Relaxed structures: amorphous SiO2/HfO2 with an oxide layer of 75% Ho and 25% B

Each slab has the added oxide between SiO2 below and HfO2 above. Learned potentials melted, quenched and relaxed it. DFT then relaxed only its middle, for up to 12 steps.

A slab (B2Hf24Ho6O108Si24), relaxed in r2SCAN:
164
Lattice="10.5 0 0 0 10.5 0 0 0 29" pbc="T T F"
O 4.016 4.548 5.431
O 1.372 5.433 5.55
O 9.2 5.596 5.502
O 5.059 8.904 5.511
O 6.581 5.103 5.637
O 3.246 7.139 5.61
O 7.426 7.683 5.676
O 7.062 10.428 5.749
O 5.934 2.507 5.794
O 8.515 2.015 5.897
O 2.529 9.743 5.889
Si 2.9 5.617 6.018
O 0.161 3.307 6.07
Si 5.436 4.038 6.102
Si 7.759 6.128 6.085
O 0.315 0.647 6.2
Si 0.003 4.905 6.223
Si 3.629 8.592 6.182
Si 6.535 8.962 6.177
Si 7.073 1.446 6.328
Si 9.963 1.967 6.6
Si 1.467 10.311 6.973
O 2.956 5.472 7.643
O 5.168 4.098 7.717
O 7.894 6.068 7.696
O 0.84 8.974 7.692
O 10.377 5.223 7.822
O 3.792 8.636 7.818
O 6.391 8.9 7.816
O 7.075 1.338 7.946
O 2.117 0.875 8.047
O 9.82 1.981 8.22
O 5.305 6.587 8.177
Si 4.356 5.309 8.441
O 4.625 1.343 8.526
Si 5.158 8.145 8.559
Si 9.157 5.873 8.675
Si 5.955 2.135 8.767
O 9.642 7.372 9.08
Si 10.45 8.777 9.104
O 9.59 10.141 9.132
Si 3.126 1.126 9.296
Si 9.867 1.168 9.616
O 6.521 3.127 9.816
O 8.715 4.832 9.861
O 2.808 2.552 10.006
O 4.088 4.992 9.95
O 5.162 8.46 10.1
O 3.173 10.421 10.288
O 0.667 1.38 10.583
O 8.664 1.63 10.555
Si 7.493 4.167 10.711
O 0.58 8.776 10.654
O 6.487 5.381 10.979
Si 1.715 2.592 11.261
Si 4.908 5.253 11.319
O 1.113 4.017 11.576
Si 5.101 8.162 11.686
O 8.92 9.057 11.745
B 10.245 8.826 11.845
O 4.498 6.686 11.873
O 7.751 3.33 12.065
Ho 2.089 10.186 12.128
Si 8.35 1.791 12.153
O 4.504 4.07 12.3
O 6.564 8.415 12.261
O 7.357 0.543 12.451
O 3.952 9.007 12.458
O 2.257 1.799 12.57
Si 7.682 9.463 12.806
O 0.447 8.812 12.996
O 9.513 1.786 13.251
Ho 1.068 5.101 13.488
O 9.554 6.089 13.691
Si 4.477 4.51 13.895
O 3.124 5.349 14.121
Si 4.13 9.296 14.14
O 5.554 9.988 14.132
O 5.806 5.311 14.267
O 8.187 9.277 14.333
O 2.83 10.265 14.262
O 0.989 3.421 14.731
B 8.866 5.551 14.726
O 4.534 3.166 14.795
O 8.646 4.206 14.937
O 4.077 7.93 14.935
Ho 9.999 8.015 15.014
Ho 2.807 1.813 15.106
Hf 9.831 2.435 15.142
O 1.157 6.697 15.203
Ho 6.535 3.977 15.732
O 8.489 6.448 15.714
O 7.919 1.684 15.921
Ho 6.638 10.236 15.858
O 0.621 1.12 15.964
Hf 2.952 6.599 15.965
O 4.683 0.856 16.169
O 3.219 4.951 17.057
O 6.468 5.485 17.336
O 9.539 8.262 17.263
O 6.489 8.441 17.297
O 2.736 7.95 17.371
O 2.721 2.228 17.526
O 9.779 3.022 17.462
Hf 7.848 6.963 17.594
O 6.196 2.945 17.675
Hf 0.84 1.496 17.964
Hf 4.624 1.5 18.006
Hf 8.044 1.842 17.984
O 6.597 0.442 18.202
O 9.431 0.514 18.509
O 1.31 10.215 18.629
Hf 2.887 4.306 18.892
O 1.093 5.249 18.948
O 8.366 5.556 18.994
Hf 9.964 9.115 19.038
O 4.238 10.32 18.956
Hf 6.166 4.435 19.132
Hf 2.77 8.813 19.066
Hf 6.054 9.194 19.142
Hf 9.947 4.301 19.195
O 4.496 5.35 19.389
O 7.995 8.265 19.485
O 0.938 2.728 19.583
O 4.508 2.856 19.574
O 8.034 2.973 19.615
O 4.588 7.965 19.649
O 0.977 7.966 19.672
O 2.779 4.015 21.247
O 6.281 4.016 21.246
O 9.779 4.015 21.245
O 2.778 9.267 21.259
O 6.281 9.266 21.256
O 9.777 9.267 21.261
O 2.779 1.486 21.446
O 6.276 1.488 21.447
O 9.777 1.488 21.447
O 6.277 6.74 21.45
O 2.779 6.741 21.451
O 9.779 6.74 21.451
Hf 1.029 2.601 21.728
Hf 4.528 2.6 21.73
Hf 8.027 2.602 21.729
Hf 1.029 7.855 21.743
Hf 4.529 7.853 21.741
Hf 8.028 7.854 21.742
Hf 2.778 0.018 22.841
Hf 6.278 0.016 22.84
Hf 9.777 0.019 22.842
Hf 2.778 5.263 22.833
Hf 6.277 5.263 22.833
Hf 9.778 5.262 22.833
O 1.028 3.967 23.203
O 4.529 3.967 23.203
O 8.031 3.968 23.203
O 1.029 9.221 23.218
O 4.532 9.219 23.215
O 8.026 9.221 23.217
O 1.028 1.163 23.258
O 4.526 1.161 23.261
O 8.026 1.163 23.259
O 1.028 6.407 23.262
O 4.527 6.407 23.263
O 8.026 6.408 23.262

A slab (B2Hf24Ho6O108Si24), relaxed in r2SCAN:
164
Lattice="10.5 0 0 0 10.5 0 0 0 29" pbc="T T F"
O 6.726 3.791 5.33
O 4.233 2.712 5.4
O 1.91 1.123 5.789
O 9.252 4.657 5.826
Si 5.255 3.833 6.015
O 4.84 5.424 5.994
O 0.233 6.815 6.143
O 0.331 9.541 6.165
Si 3.357 1.663 6.316
Si 7.985 3.82 6.358
O 4.16 0.255 6.544
O 8.543 8.26 6.618
O 8.288 2.269 6.676
Si 10.364 5.351 6.781
Si 10.164 8.204 6.778
Si 1.011 0.326 6.891
O 1.026 4.237 6.924
O 6.202 9.382 7.017
O 4.175 7.852 7.15
Si 4.406 6.244 7.359
Si 4.647 9.438 7.397
O 10.489 1.35 7.596
O 2.946 2.609 7.597
O 5.408 3.419 7.611
O 7.623 4.59 7.748
O 3.037 5.492 7.75
Si 7.622 9.087 7.671
Si 8.918 1.454 7.914
Si 2.288 4.052 7.925
O 8.337 10.475 8.008
O 1.908 10.267 8.115
O 9.9 5.67 8.313
O 10.433 8.205 8.392
Si 6.268 4.406 8.601
O 5.475 5.844 8.568
O 4.267 9.809 8.938
O 7.386 8.302 9.056
O 8.599 2.178 9.312
Si 10.288 6.881 9.319
O 2.15 4.163 9.54
Si 2.828 10.434 9.463
O 6.428 3.569 9.97
O 3.027 1.377 10.075
O 1.153 6.527 10.137
O 9.095 6.988 10.433
Si 7.67 2.656 10.541
Si 2.309 5.465 10.535
Si 7.705 7.817 10.544
O 2.111 9.472 10.61
O 3.728 6.369 10.729
O 6.434 6.941 11.153
O 7.32 1.247 11.299
O 8.009 9.134 11.43
O 0.71 0.676 11.522
O 8.355 3.682 11.568
Si 4.864 7.178 11.581
B 1.28 9.852 11.626
O 4.778 8.803 11.656
O 2.19 4.622 11.906
Ho 2.825 2.226 11.986
Si 7.821 0.02 12.234
O 4.262 0.8 12.56
O 1.021 9.117 12.733
Si 4.981 9.952 12.802
Si 0.046 1.196 12.954
O 9.176 0.287 13.079
O 10 2.716 13.197
Si 8.558 3.539 13.184
O 4.521 6.711 13.184
O 6.587 10.143 13.264
O 1.493 1.426 13.7
O 3.883 3.433 13.72
O 7.408 2.717 13.889
O 8.719 5.017 13.861
Ho 2.554 5.329 13.852
O 0.602 6.002 14.053
O 4.535 9.188 14.181
Si 4.22 7.662 14.53
Ho 0.699 8.388 14.7
Si 9.871 5.44 14.948
O 2.683 7.404 14.881
B 3.827 3.507 15.068
O 2.58 3.896 15.591
O 0.271 10.437 15.588
Ho 6.619 2.083 15.735
O 9.62 6.892 15.745
Ho 6.619 9.302 15.718
Ho 1.235 2.09 15.756
O 10.123 4.062 15.827
O 5.184 7.329 15.773
O 8.046 0.362 15.874
O 4.868 3.504 15.946
O 5.251 0.368 16.075
Hf 9.496 0.004 17.17
O 2.689 1.431 17.289
O 8.285 8.726 17.346
O 7.899 2.626 17.391
O 0.047 1.902 17.628
O 5.775 5.472 17.713
O 8.395 5.491 17.682
O 0.339 8.86 17.65
O 5.782 9.028 17.747
O 0.405 5.475 17.809
Hf 4.679 7.238 17.831
Hf 9.523 3.794 17.915
Hf 9.629 7.148 17.889
Hf 4.372 0.215 17.958
O 5.378 2.05 18.02
Hf 4.479 3.922 17.989
O 3.247 8.712 18.014
O 3.288 5.832 18.189
O 8.204 0.328 18.947
Hf 1.651 1.815 19.11
O 2.854 3.518 19.106
Hf 7.048 2.042 19.204
Hf 1.643 9.106 19.215
Hf 7.182 9.068 19.218
Hf 1.684 5.283 19.254
Hf 7.124 5.491 19.256
O 2.946 0.275 19.5
O 8.302 7.294 19.48
O 0.402 3.64 19.628
O 8.236 3.742 19.582
O 5.669 7.242 19.638
O 0.416 0.185 19.66
O 5.737 0.177 19.68
O 5.671 3.857 19.688
O 0.736 7.219 19.651
O 1.624 1.979 21.337
O 6.874 1.981 21.337
O 1.622 5.469 21.338
O 6.873 5.471 21.338
O 1.62 8.97 21.335
O 6.87 8.975 21.333
O 4.347 1.972 21.537
O 9.595 1.973 21.531
O 4.344 5.469 21.538
O 9.594 5.472 21.535
O 4.342 8.967 21.531
O 9.593 8.973 21.525
Hf 0.208 0.223 21.817
Hf 5.456 0.219 21.819
Hf 0.211 3.722 21.821
Hf 5.461 3.721 21.825
Hf 0.207 7.222 21.818
Hf 5.456 7.219 21.821
Hf 2.872 1.969 22.924
Hf 8.122 1.971 22.921
Hf 2.87 5.467 22.926
Hf 8.122 5.472 22.924
Hf 2.869 8.966 22.922
Hf 8.121 8.972 22.917
O 1.574 0.223 23.291
O 4.014 0.214 23.344
O 6.825 0.225 23.29
O 9.266 0.219 23.342
O 1.577 3.722 23.299
O 6.828 3.725 23.3
O 9.27 3.72 23.344
O 1.573 7.219 23.294
O 4.015 7.219 23.349
O 6.826 7.226 23.292
O 9.266 7.225 23.343
O 4.02 3.717 23.351

A slab (B2Hf24Ho6O108Si24), relaxed in r2SCAN:
164
Lattice="10.5 0 0 0 10.5 0 0 0 30" pbc="T T F"
O 2.177 1.953 5.369
O 4.917 3.121 5.63
O 10.025 1.533 5.787
O 7.594 2.522 5.883
O 1.139 9.95 5.888
O 7.888 10.375 6.016
Si 1.027 1.058 6.147
Si 3.613 2.255 6.141
O 4.228 0.771 6.315
Si 8.544 1.323 6.431
O 7.317 7.693 6.413
Si 6.32 3.353 6.468
O 6.665 4.953 6.475
O 0.892 7.412 6.627
O 9.104 5.886 6.748
O 3.289 8.769 6.766
Si 1.653 8.799 6.936
O 0.946 4.78 6.969
Si 7.343 9.203 7.016
Si 7.544 6.204 7.055
Si 0.102 6.146 7.277
Si 4.272 9.977 7.285
O 3.107 3.1 7.441
O 5.803 9.532 7.407
O 1.308 1.248 7.752
O 6.145 2.661 7.946
Si 2.081 4.221 7.977
O 8.712 1.345 8.076
O 3.034 5.487 8.332
O 8.376 9.32 8.296
O 1.35 9.315 8.477
O 7.179 6.339 8.634
O 3.615 0.023 8.67
Si 2.012 0.276 8.864
O 10.498 6.438 8.857
Si 8.544 0.18 9.2
O 1.338 3.693 9.295
Si 6.862 2.485 9.411
O 8.162 3.493 9.579
O 7.214 0.883 9.879
Si 3.347 5.829 9.93
O 4.846 6.484 9.936
Si 6.49 6.615 10.106
O 9.727 10.425 10.247
O 1.798 0.866 10.336
Si 0.289 6.481 10.412
O 5.849 2.916 10.587
O 1.927 6.519 10.559
O 6.773 8.055 10.721
Ho 0.593 2.782 10.949
O 3.55 4.58 10.931
Si 8.463 4.362 10.962
O 9.978 5.099 10.963
O 7.266 5.456 11.085
O 9.985 7.755 11.054
O 4.487 0.855 11.474
Si 9.946 9.322 11.518
O 3.942 8.809 11.821
Si 5.348 2.138 11.926
Ho 5.897 9.576 11.94
Hf 2.737 10.267 11.908
O 8.838 3.113 11.999
O 0.855 9.602 12.179
O 1.915 3.264 12.433
O 8.694 9.873 12.448
Si 3.263 4.131 12.459
O 6.599 1.425 12.699
O 4.574 3.212 12.869
Hf 8.572 1.265 13.203
O 3.242 5.407 13.458
O 2.708 0.72 13.61
O 0.036 1.455 13.777
O 5.37 9.578 14.122
Si 1.54 1.431 14.438
O 3.002 7.837 14.683
Si 2.652 6.18 14.773
O 5.489 7.104 14.948
Si 4.567 8.393 14.93
O 8.035 0.774 14.982
O 1.079 6.096 14.966
O 2.011 2.793 15.191
O 1.45 0.479 15.826
O 6.277 2.882 15.77
Ho 5.721 5.17 15.756
Ho 5.894 0.367 15.923
O 3.552 5.585 16.018
O 7.814 6.532 16.162
Ho 10.103 6.76 16.299
O 0.214 8.825 16.346
O 4.208 9.275 16.307
O 8.566 3.266 16.394
Ho 9.621 0.274 16.458
B 7.333 2.584 16.539
Hf 2.164 9.117 16.834
O 7.199 9.239 16.751
Hf 2.126 2.241 17.081
Si 7.472 7.725 17.247
O 3.986 1.435 17.436
B 8.851 4.173 17.375
O 7.279 1.521 17.452
O 10.041 4.839 17.476
O 0.291 1.815 17.74
O 2.22 7.314 17.669
O 2.086 4.137 17.77
O 5.125 4.769 17.824
O 8.872 7.64 18.143
Hf 3.306 5.713 18.209
O 7.891 4.421 18.297
O 6.261 7.194 18.254
O 2.054 10.309 18.463
O 9.187 10.423 18.533
Hf 0.619 4.527 19.251
Hf 6.404 5.129 19.29
Hf 3.865 0.847 19.352
Hf 7.595 0.823 19.411
Hf 0.374 0.634 19.518
O 4.613 9.538 19.593
O 5.672 1.839 19.735
O 2.111 2.082 19.716
O 9.116 2.101 19.822
O 2.224 5.337 19.902
O 4.647 6.203 20.014
Hf 9.238 7.994 20.104
Hf 5.761 8.064 20.135
O 10.269 6.121 20.199
O 7.431 9.271 20.157
O 0.13 9.302 20.334
O 7.377 6.531 20.423
O 7.205 3.938 20.997
O 0.36 3.788 21.173
O 3.924 3.775 21.29
O 0.342 1.349 21.529
O 3.839 1.277 21.486
O 7.418 1.366 21.528
Hf 5.584 2.722 21.681
Hf 2.183 2.812 21.72
Hf 9.08 2.788 21.736
O 5.599 7.25 22.092
O 9.112 7.246 22.096
O 2.097 7.25 22.098
Hf 0.369 5.713 22.296
Hf 3.869 5.716 22.295
Hf 7.374 5.714 22.294
O 2.118 4.727 22.793
O 5.619 4.73 22.791
O 9.118 4.723 22.802
O 2.102 9.821 22.774
O 5.608 9.822 22.762
O 9.102 9.817 22.777
Hf 0.348 0.419 23.322
Hf 3.849 0.422 23.311
Hf 7.351 0.421 23.323
O 2.108 1.757 23.477
O 5.607 1.757 23.479
O 9.109 1.753 23.495
Hf 9.108 8.149 23.904
Hf 2.105 8.153 23.903
Hf 5.606 8.158 23.898
O 0.359 6.899 24.041
O 3.859 6.902 24.035
O 7.359 6.904 24.032
O 0.354 9.339 24.623
O 3.861 9.344 24.614
O 7.348 9.342 24.623

A slab (B2Hf24Ho6O108Si24), relaxed in r2SCAN:
164
Lattice="10.5 0 0 0 10.5 0 0 0 29" pbc="T T F"
O 7.251 0.693 5.213
O 0.292 7.362 5.243
O 4.544 0.043 5.296
O 9.718 9.804 5.328
O 3.735 7.748 5.438
O 1.915 9.595 5.368
O 5.562 2.706 5.686
O 0.119 4.393 5.661
Si 5.759 1.071 5.85
Si 0.486 8.895 5.813
Si 3.477 9.357 5.818
Si 8.717 0.44 5.944
O 9.642 1.796 5.943
O 4.323 5.068 5.943
Si 0.344 5.976 6.14
Si 3.5 6.407 6.4
Si 5.507 4.121 6.558
O 1.92 6.02 6.617
Si 10.071 3.192 6.655
O 6.832 5.11 6.69
O 9.479 6.137 7.069
O 5.866 0.78 7.446
O 8.721 3.647 7.42
O 0.529 8.757 7.447
O 3.595 9.379 7.447
O 8.28 10.356 7.416
Si 8.234 5.179 7.557
O 4.152 6.838 7.827
O 6.113 8.684 7.832
O 0.654 3.058 7.871
O 5.189 3.599 8.066
Si 6.819 10.139 8.099
Si 4.563 8.34 8.251
O 0.574 0.648 8.443
Si 0.458 9.596 8.819
O 8.102 5.628 9.049
Si 0.534 2.098 9.174
Si 5.622 3.668 9.637
O 9.638 8.888 9.564
O 6.96 2.736 9.656
O 7.002 10.338 9.664
O 4.413 8.692 9.818
O 9.635 2.226 10.009
O 1.606 9.36 9.96
O 1.808 2.326 10.121
O 4.355 3.107 10.445
O 6.089 5.073 10.4
Si 7.695 5.445 10.581
Si 8.201 2.592 10.698
O 3.679 0.644 10.919
Si 3.163 2.184 11.002
Si 9.269 8.195 11.016
Si 4.266 9.641 11.117
O 8.348 6.831 11.167
O 8.355 4.122 11.304
Si 7.179 10.341 11.265
Si 1.456 9.104 11.565
O 7.703 1.347 11.653
O 0.252 7.973 11.713
O 8.369 9.347 11.736
O 5.733 9.806 11.808
O 3.078 8.897 12.036
O 2.822 2.703 12.493
O 1.076 10.278 12.577
O 0.528 3.795 13.429
O 9.005 2.499 13.743
Si 1.924 2.975 13.818
O 4.735 0.836 13.994
B 9.852 3.505 14.07
Ho 10.074 0.26 14.222
Ho 2.876 10.218 14.189
O 1.52 1.583 14.496
O 5.04 5.965 14.638
O 8.502 9.493 14.585
O 2.573 4.083 14.841
O 4.155 8.682 14.873
O 5.952 3.15 15.009
Si 5.156 1.69 15.246
O 9.55 4.174 15.273
Si 4.644 7.288 15.445
O 1.085 9.317 15.391
Hf 7.983 2.702 15.617
O 9.316 1.329 16.011
Ho 4.432 4.466 15.979
Ho 0.997 5.074 16.013
O 6.457 1.11 16.14
O 3.799 1.954 16.112
O 0.097 7.198 16.173
Ho 7.316 9.507 16.162
O 3.256 6.639 16.302
O 6.078 7.601 16.302
B 0.87 8.36 16.317
O 7.982 3.105 17.612
O 1.41 3.338 17.585
O 1.33 8.442 17.682
O 8.24 8.323 17.862
O 1.429 0.64 17.989
Ho 10.043 1.756 18.027
O 4.903 3.112 17.973
O 4.843 5.668 18.009
O 8.263 5.822 18.048
O 8.052 0.421 18.082
Hf 3.076 1.849 18.122
O 1.196 5.851 18.091
O 4.757 0.526 18.162
O 4.677 8.21 18.232
Hf 6.477 7.095 18.313
Hf 9.912 7.078 18.288
Hf 6.449 1.738 18.422
Hf 3.031 7.08 18.353
O 9.988 3.355 19.527
Hf 1.261 4.382 19.515
Hf 8.259 4.433 19.529
Hf 1.274 9.815 19.524
O 2.991 3.256 19.645
Hf 4.813 4.388 19.588
O 10.071 8.541 19.641
Hf 4.685 9.657 19.631
Hf 8.281 9.658 19.598
O 6.599 3.239 19.83
O 2.834 8.538 19.797
O 6.555 8.534 19.767
O 10.01 0.539 19.97
O 3.006 0.58 20.007
O 3.045 5.784 19.966
O 6.492 5.793 20
O 9.981 5.843 19.997
O 6.478 0.542 20.079
O 1.256 4.663 21.682
O 4.755 4.661 21.68
O 8.253 4.664 21.683
O 1.257 9.914 21.679
O 4.754 9.91 21.681
O 8.253 9.913 21.678
O 1.256 1.94 21.875
O 4.755 1.937 21.875
O 8.254 1.939 21.874
O 1.254 7.188 21.873
O 4.755 7.186 21.875
O 8.254 7.188 21.874
Hf 3.004 0.823 22.166
Hf 6.504 0.823 22.165
Hf 10.005 0.826 22.162
Hf 3.003 6.072 22.163
Hf 6.503 6.072 22.166
Hf 10.004 6.074 22.166
Hf 1.256 3.408 23.266
Hf 4.755 3.407 23.264
Hf 8.255 3.408 23.266
Hf 1.256 8.659 23.262
Hf 4.755 8.656 23.264
Hf 8.255 8.659 23.262
O 3.005 4.699 23.637
O 6.502 4.699 23.638
O 10.004 4.702 23.639
O 3.004 9.949 23.638
O 6.505 9.949 23.637
O 10.004 9.952 23.632
O 3.005 2.258 23.693
O 6.505 2.258 23.692
O 10.005 2.26 23.69
O 3.004 7.508 23.689
O 6.505 7.508 23.691
O 10.005 7.511 23.69

A slab (B2Hf24Ho6O108Si24), relaxed in r2SCAN:
164
Lattice="10.5 0 0 0 10.5 0 0 0 29" pbc="T T F"
O 6.674 5.241 5.248
O 9.338 4.465 5.388
O 5.724 2.921 5.492
O 8.583 6.984 5.477
O 5.652 0.36 5.621
O 3.814 4.537 5.703
O 0.122 8.522 5.719
O 7.84 9.416 5.715
O 0.932 2.723 5.764
Si 5.435 4.437 5.946
Si 8.158 5.497 5.877
O 5.369 8.294 5.868
O 1.144 0.239 5.962
O 3.397 1.702 6.055
O 3.029 6.829 6.084
Si 9.041 8.372 6.133
Si 5.002 1.686 6.238
Si 0.051 3.935 6.342
Si 6.322 9.556 6.282
Si 1.845 1.586 6.465
O 1.177 5.092 6.564
O 2.973 9.179 6.609
Si 1.333 9.261 6.566
Si 2.759 5.348 6.665
Si 4.019 7.942 6.7
O 5.596 4.886 7.509
O 8.157 5.403 7.505
O 9.838 3.473 7.737
O 5.412 1.902 7.783
O 8.956 8.503 7.755
O 6.14 9.698 7.899
O 1.737 1.59 8.084
O 4.577 7.365 8.136
O 0.969 8.95 8.123
O 3.217 5.222 8.248
Si 8.679 4.283 8.555
Si 4.744 5.787 8.562
O 9.903 0.354 8.817
Si 9.995 9.21 8.768
O 7.448 3.324 9.013
Si 6.238 2.237 9.125
Si 0.923 0.954 9.349
Si 5.924 9.929 9.479
O 6.745 0.838 9.754
O 9.352 4.883 9.892
O 4.361 10.201 9.887
O 1.762 10.207 9.983
O 5.141 2.867 10.136
O 5.065 5.761 10.124
O 9.687 8.737 10.244
O 6.499 8.735 10.337
O 1.084 2.006 10.627
Si 3.087 9.903 10.838
O 7.385 6.121 11.125
Si 8.867 5.435 11.304
Si 5.84 5.759 11.523
Ho 8.133 8.53 11.546
Si 4.902 2.939 11.719
O 3.16 8.595 11.752
O 9.716 6.695 11.902
Si 2.039 1.959 11.977
O 3.298 3.035 11.977
O 2.902 0.534 12.079
O 5.592 4.327 12.238
O 5.67 1.694 12.439
O 8.832 4.51 12.628
O 5.537 6.867 12.663
O 7.244 10.324 12.885
B 6.396 0.832 13.198
O 1.183 2.155 13.309
O 0.753 9.737 13.691
Hf 9.634 5.943 13.803
O 8.704 8.236 13.839
Ho 2.916 9.145 13.773
Si 5.046 7.151 14.188
O 3.478 6.777 14.395
Si 10.047 8.997 14.438
O 0.54 4.823 14.503
O 5.169 8.758 14.454
O 6.204 0.92 14.612
O 0.258 7.563 14.949
O 3.061 0.503 15.081
Ho 0.925 1.12 15.091
O 4.185 3.254 15.132
Ho 7.225 9.508 15.062
Ho 2.753 4.835 15.253
O 6.023 6.432 15.254
O 9.448 10.107 15.45
O 8.651 5.501 15.489
Hf 4.637 1.551 15.726
O 1.456 3.17 16.108
Hf 10.213 4.251 16.369
O 1.957 8.761 16.395
Si 0.876 7.527 16.501
O 1.202 5.948 16.74
Hf 7.161 6.165 16.819
O 9.125 2.537 16.851
O 7.286 8.198 17.174
O 6.196 1.538 17.329
O 6.156 4.469 17.308
O 3.493 4.473 17.534
O 10.128 7.901 17.465
O 1.139 1.086 17.565
O 3.675 1.223 17.621
O 8.699 4.953 17.802
Hf 7.379 3.045 17.915
Hf 2.356 2.881 17.965
Hf 2.313 9.992 18.125
O 0.569 3.626 18.545
O 6.078 6.491 18.83
O 2.05 7.988 18.758
Ho 9.941 1.183 18.965
Hf 4.837 4.79 19.052
Hf 7.029 8.346 19.167
Hf 4.997 1.165 19.268
B 2.152 6.749 19.285
O 6.054 9.996 19.261
Hf 9.834 4.901 19.422
Hf 10.401 8.228 19.4
O 0.774 10.027 19.424
O 5.975 3.057 19.458
O 0.884 6.263 19.618
O 8.726 9.612 19.585
O 3.402 2.948 19.716
O 8.722 3.024 19.67
O 3.314 6.189 19.697
O 3.462 10.285 19.715
O 8.758 6.746 19.778
O 4.715 1.229 21.404
O 9.966 1.237 21.409
O 4.709 4.732 21.399
O 9.96 4.746 21.405
O 4.716 8.227 21.407
O 9.968 8.251 21.416
O 2.185 1.235 21.601
O 7.435 1.236 21.605
O 2.179 4.735 21.592
O 7.432 4.741 21.599
O 2.186 8.238 21.604
O 7.438 8.24 21.611
Hf 3.296 2.986 21.881
Hf 8.545 2.99 21.886
Hf 3.299 6.484 21.882
Hf 8.55 6.49 21.895
Hf 3.301 9.986 21.887
Hf 8.554 9.99 21.899
Hf 0.712 1.239 22.994
Hf 5.961 1.233 22.992
Hf 0.712 4.739 22.989
Hf 5.957 4.734 22.987
Hf 0.717 8.24 22.999
Hf 5.963 8.233 22.995
O 1.855 2.989 23.411
O 4.66 2.985 23.358
O 7.102 2.986 23.41
O 9.911 2.997 23.36
O 1.861 6.484 23.41
O 4.664 6.478 23.361
O 7.107 6.483 23.42
O 9.919 6.494 23.369
O 1.861 9.99 23.416
O 4.666 9.982 23.365
O 7.107 9.986 23.422
O 9.917 9.998 23.38

A slab (B2Hf24Ho6O108Si24), relaxed in r2SCAN:
164
Lattice="10.5 0 0 0 10.5 0 0 0 29" pbc="T T F"
O 9.456 5.36 5.218
O 6.75 5.894 5.24
O 4.896 7.964 5.214
O 4.37 0.25 5.515
O 0.571 7.324 5.515
O 1.628 4.806 5.601
O 2.514 9.02 5.616
O 4.18 5.397 5.672
Si 5.356 6.507 5.833
Si 4.083 9.208 5.939
O 6.089 2.103 5.981
O 3.513 2.834 5.959
Si 8.049 5.33 6.045
Si 0.357 5.767 5.954
O 0.042 10.028 5.968
Si 1.043 8.726 6.175
Si 4.574 1.642 6.332
Si 3.06 4.377 6.273
O 7.927 3.803 6.553
O 8.487 1.21 6.75
Si 7.349 2.369 6.962
Si 9.803 0.37 7.172
O 8.207 6.273 7.365
O 5.62 6.753 7.416
O 4.476 9.098 7.519
O 0.142 5.611 7.574
O 1.114 8.47 7.767
O 4.504 1.344 7.937
O 0.369 1.413 7.877
O 2.906 4.525 7.896
O 9.441 9.755 8.301
Si 4.758 7.742 8.353
O 6.78 2.412 8.498
Si 9.351 6.058 8.479
O 3.315 7.041 8.52
Si 0.017 8.71 8.925
Si 5.611 1.44 9.149
Si 3.08 5.565 9.12
O 9.624 7.428 9.296
Si 0.075 1.822 9.435
O 0.715 3.277 9.588
O 6.643 0.248 9.653
O 9 1.648 9.745
O 9.428 5.043 9.748
O 5.437 7.703 9.823
O 4.383 5.274 10.05
O 1.732 5.576 10.041
O 1.034 9.05 10.122
Si 0.435 4.652 10.32
O 4.677 1.806 10.414
O 7.044 5.67 10.517
Si 7.958 0.673 10.568
O 0.84 1.049 10.6
Si 5.577 6.258 10.615
Si 1.403 10.188 11.2
O 8.734 9.948 11.264
O 2.962 0.014 11.568
O 7.351 1.662 11.732
Si 3.867 1.412 11.787
O 0.114 4.734 11.901
Ho 8.493 5.653 12.016
O 5.37 6.402 12.221
O 2.945 2.608 12.284
O 0.615 9.663 12.514
O 5.019 1.025 12.91
O 3.346 7.842 13.043
Si 6.636 1.195 13.123
O 8.244 7.554 13.052
Hf 9.116 9.43 13.219
Ho 1.765 4.059 13.289
Si 4.278 6.624 13.387
O 7.354 10.341 13.652
O 3.423 5.322 13.841
O 7.816 4.982 14.088
Ho 1.962 8.985 14.12
O 6.898 2.428 14.172
O 0.539 2.624 14.208
B 0.64 1.3 14.318
O 9.936 0.576 14.43
O 1.839 0.632 14.514
O 10.319 8.227 14.627
O 5.172 6.761 14.764
Ho 7.255 6.985 14.88
Si 7.55 3.655 15.026
O 0.539 5.345 14.965
O 8.896 3.145 15.781
O 2.613 3.473 15.811
O 2.108 7.874 15.937
O 6.344 4.085 16.093
Ho 3.831 5.259 16.084
Hf 0.343 7.002 16.148
O 8.41 9.702 16.107
Ho 2.972 1.341 16.204
Hf 9.187 1.077 16.342
O 6.144 8.661 16.331
O 3.926 9.528 16.279
Hf 0.652 3.982 16.476
B 4.802 8.558 16.599
O 0.625 1.933 16.82
O 8.065 7.289 17.09
O 1.917 5.615 17.184
Si 7.552 8.87 17.169
O 4.337 7.389 17.301
O 7.553 1.65 17.475
O 9.9 5.501 17.527
O 4.624 1.779 17.557
Hf 6.153 3.142 17.927
Hf 2.534 8.668 17.856
O 2.206 0.186 17.973
O 9.773 0.33 18.125
O 0.721 7.811 18.051
O 4.703 4.732 18.187
O 0.951 3.733 18.638
O 7.396 9.463 18.637
O 7.482 4.273 18.84
Hf 0.846 1.689 18.915
Hf 8.141 6.074 18.9
Hf 0.917 5.852 19.041
O 4.116 9.252 19.068
Hf 4.251 0.676 19.242
Hf 4.577 6.394 19.183
Hf 8.075 0.758 19.253
O 2.673 6.982 19.583
O 6.389 6.972 19.602
O 6.165 1.706 19.665
O 2.729 1.866 19.774
O 9.59 2.03 19.818
O 9.74 6.744 19.8
O 0.977 0.603 21.363
O 4.487 0.603 21.364
O 7.978 0.601 21.367
O 0.977 5.853 21.363
O 4.484 5.854 21.365
O 7.977 5.85 21.367
O 0.976 3.126 21.556
O 4.479 3.128 21.558
O 7.976 3.126 21.564
O 0.978 8.377 21.555
O 4.481 8.378 21.559
O 7.979 8.376 21.561
Hf 2.728 2.014 21.847
Hf 9.726 2.011 21.85
Hf 2.729 7.263 21.847
Hf 9.727 7.262 21.849
Hf 6.227 2.01 21.852
Hf 6.23 7.261 21.851
Hf 0.978 4.597 22.945
Hf 4.479 4.597 22.947
Hf 0.98 9.847 22.946
Hf 4.482 9.847 22.948
Hf 7.977 4.597 22.95
Hf 7.98 9.846 22.95
O 2.73 0.64 23.316
O 6.229 0.637 23.326
O 9.729 0.639 23.322
O 2.727 5.89 23.317
O 6.228 5.887 23.324
O 9.726 5.889 23.321
O 2.726 3.449 23.371
O 6.225 3.447 23.378
O 9.729 3.449 23.375
O 2.729 8.7 23.372
O 6.23 8.696 23.377
O 9.731 8.699 23.373
